Relaxed surfaces of Ga4GeSb2Te (I-4)

Miller indices refer to the conventional cell with roughly a = 6.0 Å, c = 12.1 Å. A slab's termination, or an adsorbate's site, needn't be the most stable one. Unless it was free, the lattice is the bulk crystal's, which may come from another functional.

A (110) slab (12 Ga, 3 Ge, 6 Sb and 3 Te atoms), relaxed in r2SCAN with the first 8 atoms held:
24
Lattice="7.4023 0 0 -2.4541 6.9837 0 0 0 25.1616" pbc="T T F"
Ga 2.655 6.141 11.419
Ge 0 0 11.476
Ga 0.034 2.443 11.532
Sb 2.474 3.492 11.476
Ga -1.357 6.137 13.489
Te 3.701 0 13.616
Sb -1.227 3.492 13.616
Ga 3.636 2.737 13.742
Ge 2.726 3.387 6.879
Sb -2.299 6.805 7.006
Ga 0.636 2.345 7.617
Ga 2.79 5.702 7.668
Ga 3.55 2.672 9.116
Sb 3.683 0.016 9.37
Te 6.177 3.48 9.362
Ga -1.321 6.228 9.414
Sb 7.34 0.045 15.735
Ga 0.133 2.689 15.731
Ge 2.416 3.54 15.744
Ga 2.439 5.984 15.878
Ga 3.814 2.408 17.328
Ga -0.864 6.002 17.429
Te -1.186 3.439 18.03
Sb 1.448 6.908 18.218

A (110) slab (24 Ga, 6 Ge, 12 Sb and 6 Te atoms), relaxed in r2SCAN:
48
Lattice="8.559 0 0 0 12.0797 0 0 0 27.1185" pbc="T T F"
Te 2.494 2.97 7
Sb 7.07 3.623 7.391
Ga 4.545 4.279 7.818
Ga 1.851 10.206 8.447
Ga 6.677 1.347 8.941
Ga 2.056 7.622 8.942
Sb 8.31 5.762 9.081
Sb 4.214 11.887 9.072
Ge 0.306 0.03 9.223
Ga 2.253 1.578 9.22
Ge 4.076 6.182 9.235
Ga 6.201 7.198 9.689
Ga 4.172 4.723 11.294
Ga 0.045 10.791 11.306
Te 6.358 2.945 11.364
Sb 2.128 3.044 11.419
Sb 6.481 9.162 11.396
Ga 8.534 4.614 11.514
Te 2.156 9.051 11.466
Ga 4.354 10.785 11.491
Ga 2.275 1.368 13.479
Ge 8.545 6.024 13.53
Sb 4.333 6.122 13.544
Ga 6.609 7.513 13.492
Sb 8.506 0.082 13.575
Ga 6.23 1.473 13.626
Ga 2.005 7.407 13.639
Ge 4.294 12.064 13.588
Ga 8.484 4.745 15.627
Ga 4.305 10.654 15.605
Te 2.123 3.011 15.652
Sb 6.358 3.122 15.723
Sb 2.152 9.084 15.7
Ga 4.234 4.751 15.813
Te 6.481 8.985 15.755
Ga 0.107 10.763 15.825
Ga 6.638 1.158 17.43
Ge 0.203 0.142 17.883
Ge 3.974 6.07 17.895
Ga 2.026 7.618 17.898
Sb 0.066 5.847 18.046
Sb 4.528 11.802 18.037
Ga 2.224 1.582 18.176
Ga 6.161 7.387 18.177
Ga 2.428 4.166 18.672
Ga 8.293 10.319 19.3
Sb 5.768 9.662 19.728
Te 1.786 9.01 20.119

A (102) slab (20 Ga, 5 Ge, 10 Sb and 5 Te atoms), relaxed in r2SCAN with the first 8 atoms held:
40
Lattice="6.0521 0 0 0 17.1006 0 0 0 23.1342" pbc="T T F"
Ga 1.463 -0.001 11.415
Sb 3.026 2.133 11.595
Ga 1.642 4.395 11.649
Ge 3.026 6.408 11.595
Ga 1.563 8.366 11.598
Te 3.026 10.684 11.595
Sb 3.026 14.959 11.595
Ga 1.384 12.875 11.719
Ge 3.307 10.688 6.926
Sb 3.224 2.072 7.04
Sb 3.259 6.476 7.072
Te 3.093 14.965 7.219
Ga 2.015 8.754 7.733
Ga 2.026 4.294 7.756
Ga 1.995 12.54 7.809
Ga 1.756 0.075 7.922
Ga 4.439 10.677 9.153
Ga 4.535 1.951 9.396
Sb 0.001 8.563 9.444
Te 6.021 4.268 9.477
Ga 4.356 6.506 9.511
Sb 6.014 12.808 9.457
Ga 4.624 15.061 9.463
Ge 5.985 17.087 9.49
Ga 4.457 6.377 13.59
Sb 6.017 4.237 13.714
Sb 5.97 8.556 13.698
Ge 6.022 12.844 13.727
Te 0.004 17.092 13.742
Ga 4.532 14.791 13.818
Ga 4.35 2.149 13.932
Ga 4.616 10.849 13.875
Ga 1.79 12.835 15.316
Ga 1.969 3.962 15.39
Ga 1.904 8.653 15.362
Ga 2.138 0.141 15.47
Te 3.123 6.377 15.97
Sb 3.204 14.919 16.129
Ge 3.357 2.138 16.242
Sb 3.206 10.749 16.162

A (211) slab (16 Ga, 4 Ge, 8 Sb and 4 Te atoms), relaxed in r2SCAN with the first 13 atoms held:
32
Lattice="7.4023 0 0 -0.0201 11.3159 0 0 0 24.3524" pbc="T T F"
Ga 0.16 7.223 10.152
Te 1.227 2.423 10.441
Ga 6.025 3.159 10.879
Sb 7.382 9.697 11.102
Ga 4.942 10.69 11.446
Sb 6.155 5.656 11.762
Ga 3.616 6.402 11.93
Ge 4.928 1.614 12.422
Ga 2.635 2.372 12.793
Te 3.681 8.888 13.082
Ga 1.077 9.624 13.52
Sb 2.454 4.847 13.743
Ga 0.014 5.839 14.087
Ge 7.203 10.59 7.026
Te 6.378 7.953 7.738
Ga 5.43 0.667 7.975
Sb 5.289 3.305 8.253
Ga 3.96 8.093 8.721
Ga 2.994 4.085 9.206
Sb 3.514 10.611 9.171
Ga 0.928 11.243 9.196
Ge 2.475 6.431 9.717
Sb 1.289 0.833 14.496
Ga 6.112 1.559 14.602
Ge 7.148 8.133 15.004
Ga 4.825 8.901 15.658
Te 6.356 4.013 15.777
Ga 3.724 4.431 16.042
Ga 3.189 1.837 16.198
Ga 1.531 7.628 16.474
Sb 5.128 0.091 16.685
Sb 3.797 6.892 17.339

A (112) slab (12 Ga, 3 Ge, 6 Sb and 3 Te atoms), relaxed in r2SCAN with the first 8 atoms held:
24
Lattice="7.4023 0 0 0 8.559 0 0 0 22.3124" pbc="T T F"
Ga 2.44 4.223 10.632
Ga 2.294 0.056 10.838
Ga 6.305 6.546 10.834
Ga 6.24 2.013 10.926
Ge 0 0 11.681
Sb 3.701 2.14 11.681
Sb 0 4.279 11.681
Te 3.701 6.419 11.681
Ga 4.914 8.534 6.266
Ga 1.355 2.159 7.825
Ga 4.878 4.342 7.839
Ga 1.258 6.32 7.795
Te 6.129 2.039 8.08
Ge 2.479 4.267 8.107
Sb 6.1 6.593 8.081
Sb 2.668 8.497 8.094
Ga 7.286 8.327 14.166
Ga 7.307 4.211 14.362
Ga 3.641 1.88 14.475
Ge 4.813 4.053 14.481
Ga 3.57 6.242 14.471
Te 1.087 1.969 15.261
Sb 1.11 6.312 15.436
Sb 4.918 8.336 15.398
